Relaxed structures: Hf(0001) on Sc2O3(110) (bixbyite structure)

The metal film is strained to fit the substrate, and the learned potential PET-MAD placed it. DFT then relaxed the substrate's upper half and the film's two nearest planes, with the rest of the film rigid.

The substrate's slab alone (96 O and 64 Sc atoms), relaxed in r2SCAN+rVV10:
160
Lattice="8.4983 0 0 2.8328 16.0246 0 0 0 33.3248" pbc="T T F"
O 5.356 1.201 5.5
O 4.779 6.732 5.508
O 2.523 9.213 5.5
O 10.444 14.744 5.508
Sc 1.056 5.086 5.617
O 8.932 7.026 5.58
Sc 6.721 13.098 5.617
O 6.099 15.039 5.58
O 2.112 3.327 5.669
O 7.778 11.339 5.669
Sc 4.031 2.662 5.793
O 7.66 4.728 5.83
Sc 6.845 6.725 5.796
Sc 9.697 10.675 5.793
O 4.827 12.741 5.83
Sc 4.013 14.737 5.796
O 0.856 0.672 5.874
O 6.522 8.684 5.874
Sc 7.277 0.722 5.96
Sc 4.444 8.734 5.96
O 4.845 3.979 7
Sc 1.595 7.855 7.01
O 10.511 11.991 7
Sc 7.261 15.867 7.01
Sc 1.361 2.012 7.245
O 2.139 5.746 7.156
Sc 7.027 10.024 7.245
O 7.804 13.758 7.156
O 7.809 2.316 7.304
Sc 4.238 5.977 7.326
O 4.976 10.328 7.304
Sc 9.903 13.989 7.326
O 3.474 1.665 7.42
O 9.14 9.677 7.42
Sc 6.873 4.112 7.621
Sc 4.04 12.124 7.621
O 6.303 6.198 7.683
O 3.655 7.965 7.674
O 3.47 14.211 7.683
O 9.321 15.977 7.674
O 0.818 0.731 8.933
Sc 4.021 3.147 8.887
O 9.319 7.304 8.915
O 6.483 8.743 8.933
Sc 9.687 11.159 8.887
O 6.487 15.316 8.915
O 1.894 3.238 8.996
O 7.559 11.25 8.996
Sc 7.296 1.279 9.107
Sc 1.614 5.287 9.134
Sc 4.463 9.291 9.107
Sc 7.28 13.3 9.134
O 8.089 4.862 9.195
O 5.256 12.874 9.195
O 6.062 3.002 9.269
O 3.776 5.174 9.267
O 3.229 11.015 9.269
O 9.441 13.187 9.267
Sc 7.292 6.878 9.362
Sc 4.459 14.89 9.362
O 6.336 0.096 10.507
O 3.503 8.108 10.507
Sc 1.61 1.864 10.559
O 3.761 2.042 10.587
Sc 7.275 9.876 10.559
O 9.427 10.054 10.587
Sc 7.076 4.009 10.836
O 6.078 5.863 10.77
Sc 1.416 8.01 10.808
Sc 4.243 12.021 10.836
O 3.245 13.876 10.77
Sc 7.081 16.023 10.808
O 8.086 2.149 10.91
O 5.253 10.161 10.91
O 1.897 5.97 11.083
Sc 4.046 6.153 11.085
O 7.563 13.982 11.083
Sc 9.712 14.165 11.085
O 7.829 7.912 11.157
O 4.996 15.925 11.157
Sc 6.876 1.147 12.319
Sc 4.043 9.16 12.319
O 1.894 2.821 12.402
O 8.089 4.99 12.41
O 7.56 10.833 12.402
O 5.256 13.002 12.41
O 6.07 3.14 12.473
O 3.237 11.152 12.473
Sc 4.039 2.721 12.59
Sc 6.878 6.715 12.57
Sc 9.705 10.733 12.59
Sc 4.045 14.728 12.57
O 4.844 0.722 12.72
O 3.76 4.774 12.663
O 4.843 7.283 12.732
O 2.011 8.734 12.72
O 9.425 12.787 12.663
O 10.509 15.296 12.732
Sc 1.614 4.873 12.848
Sc 7.28 12.886 12.848
O 7.821 1.776 14.045
O 7.697 7.995 13.977
O 4.988 9.788 14.045
O 4.864 16.008 13.977
Sc 7.284 3.85 14.051
Sc 4.451 11.862 14.051
Sc 1.414 2.002 14.259
Sc 4.239 6.008 14.293
O 2.166 6.34 14.259
Sc 7.079 10.014 14.259
Sc 9.905 14.021 14.293
O 7.831 14.352 14.259
O 6.326 5.66 14.366
O 3.494 13.672 14.366
Sc 4.029 0.152 14.513
Sc 9.694 8.164 14.513
O 3.49 2.231 14.574
O 9.155 10.243 14.574
O 0.822 4.009 14.651
O 6.487 12.021 14.651
Sc 6.846 7.106 15.805
Sc 4.013 15.118 15.805
O 6.454 3.248 15.867
O 3.641 4.715 15.919
O 4.737 7.242 15.9
O 3.621 11.261 15.867
O 9.306 12.728 15.919
O 10.403 15.254 15.9
O 0.93 1.198 16.133
Sc 7.281 1.267 16.063
Sc 1.636 5.294 16.142
O 6.595 9.21 16.133
Sc 4.449 9.279 16.063
Sc 7.302 13.306 16.142
O 5.215 0.88 16.156
O 8.916 7.011 16.218
O 2.382 8.893 16.156
O 6.083 15.023 16.218
Sc 4.385 2.84 16.459
Sc 10.05 10.852 16.459
O 9.204 4.085 17.477
Sc 4.487 5.781 17.463
O 6.58 5.99 17.46
O 6.372 12.097 17.477
Sc 10.152 13.793 17.463
O 3.748 14.003 17.46
Sc 7.033 3.984 17.646
Sc 9.903 7.987 17.61
Sc 4.2 11.997 17.646
Sc 7.07 15.999 17.61
O 3.154 1.708 17.816
Sc 1.152 2.216 17.805
O 2.604 6.429 17.837
O 8.82 9.72 17.816
Sc 6.817 10.229 17.805
O 8.27 14.441 17.837
O 7.653 1.958 17.983
O 4.82 9.97 17.983
O 5.056 3.922 18.064
O 2.224 11.934 18.064

The strained film alone (60 Hf atoms), relaxed in r2SCAN+rVV10:
60
Lattice="8.4983 0 0 2.8328 16.0246 0 0 0 33.3248" pbc="T T F"
Hf 7.057 0.658 20.143
Hf 1.58 1.727 20.143
Hf 4.602 2.795 20.143
Hf 7.623 3.863 20.143
Hf 2.147 4.932 20.143
Hf 5.168 6 20.143
Hf 8.19 7.068 20.143
Hf 2.713 8.137 20.143
Hf 5.735 9.205 20.143
Hf 8.756 10.273 20.143
Hf 3.28 11.342 20.143
Hf 6.301 12.41 20.143
Hf 9.323 13.478 20.143
Hf 3.846 14.546 20.143
Hf 6.868 15.615 20.143
Hf 5.222 1.037 22.485
Hf 8.244 2.106 22.485
Hf 2.767 3.174 22.485
Hf 5.789 4.242 22.485
Hf 8.811 5.311 22.485
Hf 3.334 6.379 22.485
Hf 6.356 7.447 22.485
Hf 9.377 8.515 22.485
Hf 3.901 9.584 22.485
Hf 6.922 10.652 22.485
Hf 9.944 11.72 22.485
Hf 4.467 12.789 22.485
Hf 7.489 13.857 22.485
Hf 10.51 14.925 22.485
Hf 5.034 15.993 22.485
Hf 7.068 0.621 25.081
Hf 1.591 1.689 25.081
Hf 4.613 2.758 25.081
Hf 7.634 3.826 25.081
Hf 2.158 4.894 25.081
Hf 5.179 5.962 25.081
Hf 8.201 7.031 25.081
Hf 2.724 8.099 25.081
Hf 5.746 9.167 25.081
Hf 8.768 10.236 25.081
Hf 3.291 11.304 25.081
Hf 6.312 12.372 25.081
Hf 9.334 13.441 25.081
Hf 3.857 14.509 25.081
Hf 6.879 15.577 25.081
Hf 5.242 0.977 27.595
Hf 8.264 2.045 27.595
Hf 2.787 3.114 27.595
Hf 5.809 4.182 27.595
Hf 8.83 5.25 27.595
Hf 3.354 6.319 27.595
Hf 6.375 7.387 27.595
Hf 9.397 8.455 27.595
Hf 3.92 9.524 27.595
Hf 6.942 10.592 27.595
Hf 9.963 11.66 27.595
Hf 4.487 12.728 27.595
Hf 7.508 13.797 27.595
Hf 10.53 14.865 27.595
Hf 5.053 15.933 27.595
